Relaxed surfaces of Sc3B4FMg (P3m1)

Miller indices refer to the conventional cell with roughly a = 3.2 Å, c = 13.1 Å. A slab's termination, or an adsorbate's site, needn't be the most stable one. Unless it was free, the lattice is the bulk crystal's, which may come from another functional.

A (0001) slab (4 B, 1 F, 1 Mg and 3 Sc atoms), relaxed in r2SCAN with the first 5 atoms held:
9
Lattice="3.1613 0 0 -1.5807 2.7378 0 0 0 25.811" pbc="T T F"
B 1.581 0.913 11.775
B 0 1.825 11.768
Sc 0 0 13.531
B 0 1.825 15.288
B 1.581 0.913 15.367
Mg 0 1.825 7.318
Sc 0 0 10.067
Sc 0 0 17.017
F 0 1.825 18.215

A (11-20) slab (28 B, 7 F, 7 Mg and 21 Sc atoms, net moment 1.2 μB), relaxed in r2SCAN:
63
Lattice="5.4756 0 0 0 13.0041 0 0 0 24.384" pbc="T T F"
Sc 2.7 9.778 7.237
Mg 4.638 6.857 7.339
Sc 2.834 3.252 7.397
Sc 2.743 13 7.365
B 0.847 1.805 7.604
B 4.658 1.761 7.604
F 4.298 4.881 7.613
B 0.802 11.196 7.595
B 4.621 11.202 7.591
Mg 1.93 6.942 8.845
F 1.882 4.766 8.913
B 1.84 1.726 9.047
Sc 0.002 3.465 9.018
Sc 5.448 9.463 8.999
B 1.819 11.206 9.037
B 3.619 11.212 9.033
Sc 5.475 12.983 9.035
B 3.647 1.786 9.071
B 4.561 1.731 10.632
B 0.912 1.813 10.625
Sc 2.73 3.408 10.609
F 4.558 4.805 10.616
Mg 4.629 6.893 10.6
Sc 2.725 9.487 10.564
B 0.902 11.186 10.619
B 4.55 11.168 10.621
Sc 2.733 12.965 10.611
B 1.83 1.737 12.192
B 3.647 1.804 12.192
Sc 0.012 3.409 12.192
F 1.862 4.817 12.192
Mg 1.883 6.906 12.192
Sc 5.458 9.484 12.192
B 1.825 11.183 12.192
B 3.632 11.194 12.192
Sc 5.467 12.962 12.192
B 4.561 1.731 13.752
B 0.912 1.813 13.759
Sc 2.73 3.408 13.775
F 4.558 4.805 13.768
Mg 4.629 6.893 13.784
Sc 2.725 9.487 13.82
B 0.902 11.186 13.765
B 4.55 11.168 13.763
Sc 2.733 12.965 13.773
B 1.84 1.726 15.337
B 3.647 1.786 15.313
B 1.819 11.206 15.347
Sc 5.475 12.983 15.349
Sc 0.002 3.465 15.366
Sc 5.448 9.463 15.385
B 3.619 11.212 15.351
F 1.882 4.766 15.471
Mg 1.93 6.942 15.539
B 0.847 1.805 16.78
B 4.658 1.761 16.78
F 4.298 4.881 16.771
B 0.802 11.196 16.789
B 4.621 11.202 16.793
Sc 2.834 3.252 16.987
Mg 4.638 6.857 17.045
Sc 2.743 13 17.019
Sc 2.7 9.778 17.147

A (01-12) slab (20 B, 5 F, 5 Mg and 15 Sc atoms, net moment 0.9 μB), relaxed in r2SCAN with the first 16 atoms held:
45
Lattice="3.1613 0 0 0 14.1099 0 0 0 27.6647" pbc="T T F"
Mg 0 7.772 11.833
B 0 2.375 12.125
Sc 1.581 4.195 12.349
Sc 0 10.899 12.496
F 0 5.843 12.645
B 1.581 12.814 12.68
B 0 13.174 13.519
Sc 1.581 1.037 13.678
B 0 3.01 13.838
Mg 1.581 8.834 14.356
B 1.581 3.438 14.648
Sc 0 5.257 14.872
Sc 1.581 11.961 15.02
F 1.581 6.905 15.168
B 0 13.876 15.203
B 1.581 0.127 16.042
Sc 0 9.144 7.132
B 1.581 10.629 7.849
B 0 11.036 8.553
Sc 1.581 13.052 8.586
Mg 1.581 6.704 8.95
B 0 0.775 8.996
F 1.581 4.582 9.254
B 1.581 1.197 9.637
Sc 0 3.061 9.748
Sc 1.581 9.801 10.037
B 0 11.76 10.178
B 1.581 12.11 11.007
Sc 0 14.064 11.201
B 1.581 1.983 11.309
Sc 0 2.136 16.147
B 1.581 4.082 16.348
Mg 0 9.985 16.952
B 0 4.501 17.147
Sc 1.581 6.363 17.315
Sc 0 13.137 17.64
B 1.581 0.918 17.712
F 0 8.022 17.799
B 0 1.358 18.335
Sc 1.581 3.181 18.766
B 0 5.174 18.817
B 1.581 5.64 19.493
Mg 1.581 10.822 19.637
Sc 0 7.272 19.937
F 1.581 8.858 20.253

A (10-12) slab (20 B, 5 F, 5 Mg and 15 Sc atoms, net moment 0.7 μB), relaxed in r2SCAN with the first 14 atoms held:
45
Lattice="3.1613 0 0 0 14.1099 0 0 0 27.3684" pbc="T T F"
Mg 0 4.938 12.171
B 0 9.633 12.168
Sc 1.581 7.711 12.349
Sc 0 1.007 12.496
B 1.581 13.224 12.69
B 0 12.944 13.562
Sc 1.581 10.897 13.69
B 0 8.918 13.847
F 1.581 1.947 13.882
Mg 1.581 3.876 14.695
B 1.581 8.57 14.691
Sc 0 6.649 14.872
Sc 1.581 14.055 15.02
B 0 12.162 15.213
F 1.581 4.727 7.38
Sc 0 3.194 7.504
B 1.581 1.54 7.977
Sc 1.581 13.139 8.618
B 0 1.086 8.654
B 0 11.288 9.026
Mg 1.581 5.736 9.345
B 1.581 10.838 9.65
Sc 0 8.945 9.759
B 0 0.254 10.215
Sc 1.581 2.238 10.187
B 1.581 14.03 11.056
Sc 0 12.024 11.228
B 1.581 9.971 11.331
F 0 2.968 11.701
B 1.581 11.902 16.087
Sc 0 9.813 16.166
F 0 0.846 16.428
B 1.581 7.855 16.357
Mg 0 2.788 17.21
B 0 7.486 17.182
Sc 1.581 5.528 17.278
Sc 0 12.945 17.661
B 1.581 11.037 17.75
B 0 10.583 18.375
F 1.581 0.056 18.738
B 0 6.706 18.799
Sc 1.581 8.758 18.776
B 1.581 6.275 19.476
Mg 1.581 1.821 19.789
Sc 0 4.718 20.118

A (01-13) slab (20 B, 5 F, 5 Mg and 15 Sc atoms, net moment 1.2 μB), relaxed in r2SCAN with the first 15 atoms held:
45
Lattice="3.1613 0 0 -1.5807 15.3807 0 0 0 25.3322" pbc="T T F"
B 0 2.504 10.938
Sc 1.581 4.335 10.861
F 0 6.01 10.882
Mg 1.581 9.241 12.08
B 0 14.354 12.088
Sc 1.581 12.435 12.221
B 0 3.411 12.524
Sc 1.581 1.438 12.69
B 1.581 14.847 12.856
Sc 0 5.797 13.175
F 1.581 7.472 13.197
B 1.581 3.966 13.253
B 0 0.436 14.403
Mg 0 10.703 14.394
Sc 0 13.897 14.536
F 1.581 3.733 7.172
Sc 1.581 9.703 7.249
Mg 1.581 5.724 7.588
B 0 11.317 7.688
Sc 0 13.875 8.019
B 0 0.348 8.134
B 1.581 11.85 8.306
Sc 0 2.754 8.379
B 1.581 0.884 8.697
Mg 0 7.636 9.487
B 1.581 12.861 9.796
Sc 0 10.914 9.983
B 1.581 1.996 10.179
Sc 1.581 15.332 10.433
B 0 13.359 10.553
B 1.581 4.881 14.826
Sc 0 2.937 14.941
B 1.581 0.924 15.153
Sc 1.581 7.283 15.399
B 0 5.428 15.546
F 0 8.969 15.575
B 1.581 1.991 16.68
Sc 0 0.136 16.843
Mg 1.581 12.13 16.825
B 0 6.377 17.087
B 0 2.521 17.23
Sc 1.581 4.397 17.356
B 1.581 6.96 17.668
Sc 0 8.658 17.808
F 1.581 10.3 17.826

A (11-21) slab (28 B, 7 F, 7 Mg and 21 Sc atoms, net moment 1.1 μB), relaxed in r2SCAN with the first 24 atoms held:
63
Lattice="5.4756 0 0 2.7378 13.0998 0 0 0 25.6721" pbc="T T F"
B 1.825 1.335 10.8
B 3.65 1.414 10.81
Sc 5.476 2.992 11.002
F 1.825 4.386 11.171
Mg 1.825 6.464 11.424
Sc 5.476 9.069 11.74
B 3.65 10.757 11.946
B 7.301 10.75 11.945
Sc 5.476 12.5 12.157
B 4.563 1.144 12.369
B 0.913 1.223 12.379
Sc 2.738 2.802 12.571
F 4.563 4.195 12.74
Mg 4.563 6.273 12.993
Sc 2.738 8.878 13.309
B 4.563 10.56 13.514
B 6.388 10.566 13.515
Sc 2.738 12.309 13.727
B 1.825 0.953 13.939
B 3.65 1.033 13.948
Sc 5.476 2.611 14.14
F 1.825 4.004 14.309
Mg 1.825 6.082 14.562
Sc 5.476 8.687 14.879
Sc 2.743 13.087 7.484
B 1.906 1.65 7.781
B 3.595 1.695 7.793
Sc 5.571 3.193 7.771
F 1.548 4.809 8.16
Mg 1.842 6.83 8.196
Sc 5.454 9.807 8.398
B 3.586 11.247 8.917
B 7.347 11.247 8.916
Sc 5.479 12.863 9.025
B 4.571 1.517 9.246
B 0.908 1.576 9.271
Sc 2.738 3.22 9.377
F 4.598 4.541 9.458
Mg 4.609 6.744 9.703
Sc 2.718 9.289 10.088
B 4.55 10.929 10.385
B 6.392 10.95 10.384
Sc 2.742 12.72 10.633
B 3.64 10.379 15.087
B 7.299 10.37 15.083
Sc 5.476 12.103 15.319
B 0.911 0.838 15.482
B 4.575 0.776 15.495
Sc 2.742 2.489 15.733
F 4.622 3.773 15.99
Mg 4.674 5.928 16.323
Sc 2.688 8.339 16.403
B 4.561 10.09 16.604
B 6.359 10.1 16.61
B 1.923 0.625 16.93
B 3.585 0.668 16.933
Sc 2.741 12 17.004
Sc 5.572 2.093 17.31
F 1.552 3.733 17.319
Mg 1.892 5.661 17.818
B 3.496 9.91 17.926
B 7.418 9.918 17.938
Sc 5.453 8.704 18.275

A (11-22) slab (28 B, 7 F, 7 Mg and 21 Sc atoms, net moment 0.7 μB), relaxed in r2SCAN with the first 23 atoms held:
63
Lattice="5.4756 0 0 0 13.3828 0 0 0 25.3361" pbc="T T F"
Sc 2.738 8.877 10.826
Sc 0 2.556 10.916
F 1.825 3.92 11.248
B 0.913 10.53 11.228
B 4.563 10.523 11.226
Sc 2.738 12.235 11.643
Mg 1.825 5.953 11.742
B 0.913 0.637 12.077
B 4.563 0.56 12.058
Sc 0 8.504 12.362
Sc 2.738 2.182 12.452
F 4.563 3.546 12.784
B 1.825 10.149 12.762
B 3.65 10.156 12.764
Sc 0 11.862 13.179
Mg 4.563 5.58 13.278
B 1.825 0.186 13.594
B 3.65 0.264 13.613
Sc 2.738 8.13 13.898
Sc 0 1.809 13.988
F 1.825 3.173 14.32
B 0.913 9.783 14.3
B 4.563 9.776 14.298
Sc 2.685 9.967 7.662
B 2.005 1.755 7.753
B 3.563 1.783 7.752
Sc 0.144 3.143 7.779
F 1.51 4.777 8.281
B 0.814 11.231 8.3
B 4.63 11.224 8.301
Sc 2.753 12.992 8.44
Mg 1.923 6.75 8.583
B 4.602 1.362 9.028
B 0.928 1.418 9.068
Sc 0.005 9.242 9.291
Sc 2.759 3.128 9.435
F 4.665 4.318 9.681
B 1.829 10.873 9.712
B 3.635 10.876 9.709
Sc 0.004 12.658 10.087
Mg 4.589 6.331 10.172
B 1.84 0.925 10.53
B 3.653 1.017 10.548
Sc 2.739 11.472 14.682
Mg 1.854 5.274 14.869
B 4.55 13.189 15.108
B 0.916 13.265 15.118
Sc 5.465 7.764 15.476
Sc 2.729 1.414 15.575
B 1.83 9.421 15.826
B 3.629 9.422 15.832
F 4.55 2.701 15.967
Sc 0 11.168 16.255
Mg 4.56 4.81 16.505
B 1.885 12.757 16.547
B 3.607 12.802 16.558
Sc 0.086 0.828 17.094
F 1.56 2.433 17.27
Sc 2.694 7.626 17.278
B 0.824 9.135 17.262
B 4.62 9.128 17.262
Mg 1.819 4.339 17.848
Sc 2.737 10.784 17.751

A (11-23) slab (28 B, 7 F, 7 Mg and 21 Sc atoms, net moment 0.6 μB), relaxed in r2SCAN with the first 25 atoms held:
63
Lattice="5.4756 0 0 2.7378 13.8417 0 0 0 24.984" pbc="T T F"
F 4.563 3.97 10.59
Sc 5.476 8.944 10.721
B 1.825 0.541 11.022
B 3.65 0.616 11.049
Mg 4.563 5.937 11.307
B 3.65 10.542 11.304
B 7.301 10.535 11.301
Sc 5.476 2.11 11.594
Sc 5.476 12.191 11.905
F 1.825 3.429 12.075
Sc 2.738 8.402 12.206
B 4.563 0 12.507
B 0.913 0.075 12.534
Mg 1.825 5.395 12.792
B 4.563 9.994 12.786
B 6.388 10 12.789
Sc 2.738 1.568 13.079
Sc 2.738 11.649 13.39
F 4.563 2.887 13.56
Sc 5.476 7.861 13.691
B 4.563 13.3 13.992
B 6.388 13.375 14.019
Mg 4.563 4.854 14.277
B 3.65 9.458 14.274
B 7.301 9.452 14.271
Sc 5.477 0.02 7.498
Sc 5.43 10.465 7.684
F 5 5.154 7.85
B 1.903 1.586 8.164
B 3.587 1.596 8.19
Mg 4.782 7.078 8.188
Sc 5.519 3.206 8.454
B 3.582 11.716 8.465
B 7.347 11.708 8.463
Sc 5.474 13.286 8.941
Sc 2.744 9.549 9.192
F 1.668 4.493 9.441
B 4.577 1.103 9.546
B 0.9 1.151 9.568
Mg 1.906 6.461 9.777
B 4.553 11.07 9.832
B 6.393 11.08 9.831
Sc 2.731 2.705 10.089
Sc 2.743 12.771 10.468
Sc 5.479 1.023 14.57
Sc 5.468 11.087 14.907
F 1.785 2.359 15.022
Sc 2.707 7.204 15.063
B 3.646 12.838 15.474
B 7.306 12.766 15.452
B 4.569 8.838 15.696
B 6.352 8.843 15.705
Sc 2.759 0.548 16.008
Mg 1.857 4.278 16.023
Sc 2.723 10.591 16.51
F 4.624 1.682 16.644
B 6.321 12.333 16.847
B 1.938 8.331 16.942
B 3.492 8.348 16.927
B 4.646 12.357 16.871
Sc 5.435 7.055 16.975
Mg 4.587 3.651 17.328
Sc 2.705 13.529 17.559

A (01-11) slab (16 B, 4 F, 4 Mg and 12 Sc atoms, net moment 0.7 μB), relaxed in r2SCAN with the first 14 atoms held:
36
Lattice="3.1613 0 0 -1.5807 13.2892 0 0 0 25.0853" pbc="T T F"
B 1.581 12.289 10.854
B 1.581 2.71 11.006
Sc 0 4.454 11.571
Mg 1.581 8.064 11.744
B 0 12.484 11.746
F 1.581 6.015 12.175
Sc 0 1.101 12.277
B 1.581 3.008 12.808
Sc 1.581 11.008 12.989
B 0 12.853 13.533
B 0 3.274 13.685
Sc 1.581 5.018 14.25
Mg 0 8.628 14.423
B 1.581 13.048 14.425
Sc 1.581 10.199 7.397
B 1.581 2.128 7.806
B 0 2.204 8.285
B 0 11.497 8.394
Mg 0 7.681 8.768
Sc 1.581 4.038 8.995
B 1.581 11.794 9.141
F 0 5.595 9.288
Sc 1.581 0.476 9.532
B 0 2.474 10.124
Sc 0 10.369 10.429
Sc 1.581 1.71 14.898
F 0 6.56 14.958
B 0 3.563 15.483
Sc 0 11.653 15.787
B 0 0.202 16.199
B 1.581 3.859 16.306
B 1.581 0.536 16.912
Sc 0 5.535 16.905
Mg 1.581 9.062 17.237
F 1.581 7 17.482
Sc 0 2.163 17.579
